Relaxed crystal structures

Eu2CuO4 (I4/mmm), relaxed in r2SCAN:
{"group": "I4/mmm", "cell": {"a": 3.885, "c": 11.936}, "sites": [["Eu", "4e", 0, 0, 0.3516], ["Cu", "2a", 0, 0, 0], ["O", "4c", 0, 0.5, 0], ["O", "4d", 0, 0.5, 0.25]]}

Pb2Cu5O8 (Imm2), relaxed in r2SCAN:
{"group": "Imm2", "cell": {"a": 6.668, "b": 9.308, "c": 6.638}, "sites": [["Pb", "2a", 0, 0, 0], ["Pb", "2b", 0, 0.5, 0.6624], ["Cu", "2a", 0, 0, 0.5045], ["Cu", "8e", 0.2419, 0.2566, 0.254], ["O", "8e", 0.2707, 0.1502, 0.0068], ["O", "4d", 0, 0.1426, 0.2931], ["O", "4d", 0, 0.1414, 0.7159]]}

Y3Cu3O8 (Cm), relaxed in r2SCAN:
{"group": "Cm", "cell": {"a": 6.221, "b": 10.668, "c": 6.032, "beta": 110.86}, "sites": [["Y", "2a", 0.17, 0, 0.51], ["Y", "4b", 0.148, 0.3339, 0.4528], ["Cu", "2a", 0.615, 0, -0.0149], ["Cu", "4b", 0.1811, 0.1982, -0.0151], ["O", "4b", -0.0088, 0.3339, 0.0142], ["O", "2a", 0.7889, 0, 0.3106], ["O", "4b", 0.2548, 0.1588, 0.3037], ["O", "2a", 0.563, 0, 0.6593], ["O", "4b", 0.0495, 0.1742, 0.6593]]}

CuAu2O4 (P4/m), relaxed in r2SCAN:
{"group": "P4/m", "cell": {"a": 5.861, "c": 3.038}, "sites": [["Cu", "1a", 0, 0, 0], ["Au", "2f", 0, 0.5, 0.5], ["O", "4j", 0.3072, 0.1158, 0]]}

Cu3O4 (P4/m), relaxed in r2SCAN:
{"group": "P4/m", "cell": {"a": 5.652, "c": 2.733}, "sites": [["Cu", "1a", 0, 0, 0], ["Cu", "2f", 0, 0.5, 0.5], ["O", "4j", 0.3149, 0.1124, 0]]}

Cu7O8 (P2/m), relaxed in r2SCAN:
{"group": "P2/m", "cell": {"a": 11.048, "b": 2.812, "c": 5.92, "beta": 105.89}, "sites": [["Cu", "1a", 0, 0, 0], ["Cu", "2m", 0.2372, 0, 0.875], ["Cu", "1f", 0, 0.5, 0.5], ["Cu", "2n", 0.236, 0.5, 0.3792], ["Cu", "1e", 0.5, 0.5, 0], ["O", "2m", 0.0578, 0, 0.7256], ["O", "2m", 0.1791, 0, 0.1573], ["O", "2m", 0.2812, 0, 0.5899], ["O", "2m", 0.404, 0, 0.0595]]}

Tl2Cu5O8 (Immm), relaxed in r2SCAN:
{"group": "Immm", "cell": {"a": 6.863, "b": 9.103, "c": 6.777}, "sites": [["Tl", "2a", 0, 0, 0], ["Tl", "2b", 0, 0.5, 0.5], ["Cu", "2c", 0.5, 0.5, 0], ["Cu", "8k", 0.25, 0.25, 0.25], ["O", "8n", 0.2645, 0.1587, 0], ["O", "8l", 0, 0.1485, 0.2903]]}

Ag2CuO4 (P4/m), relaxed in r2SCAN:
{"group": "P4/m", "cell": {"a": 5.769, "c": 3.077}, "sites": [["Cu", "1a", 0, 0, 0], ["Ag", "2f", 0, 0.5, 0.5], ["O", "4j", 0.2963, 0.1161, 0]]}

Cu9O10 (P2/m), relaxed in r2SCAN:
{"group": "P2/m", "cell": {"a": 13.893, "b": 2.823, "c": 5.857, "beta": 107.21}, "sites": [["Cu", "2m", 0.0953, 0, 0.9517], ["Cu", "2m", 0.2884, 0, 0.8438], ["Cu", "2n", 0.0975, 0.5, 0.4528], ["Cu", "2n", 0.2866, 0.5, 0.3486], ["Cu", "1e", 0.5, 0.5, 0], ["O", "2m", 0.0467, 0, 0.2259], ["O", "2m", 0.1453, 0, 0.6807], ["O", "2m", 0.2385, 0, 0.1218], ["O", "2m", 0.3275, 0, 0.5628], ["O", "2m", 0.4206, 0, 0.0444]]}
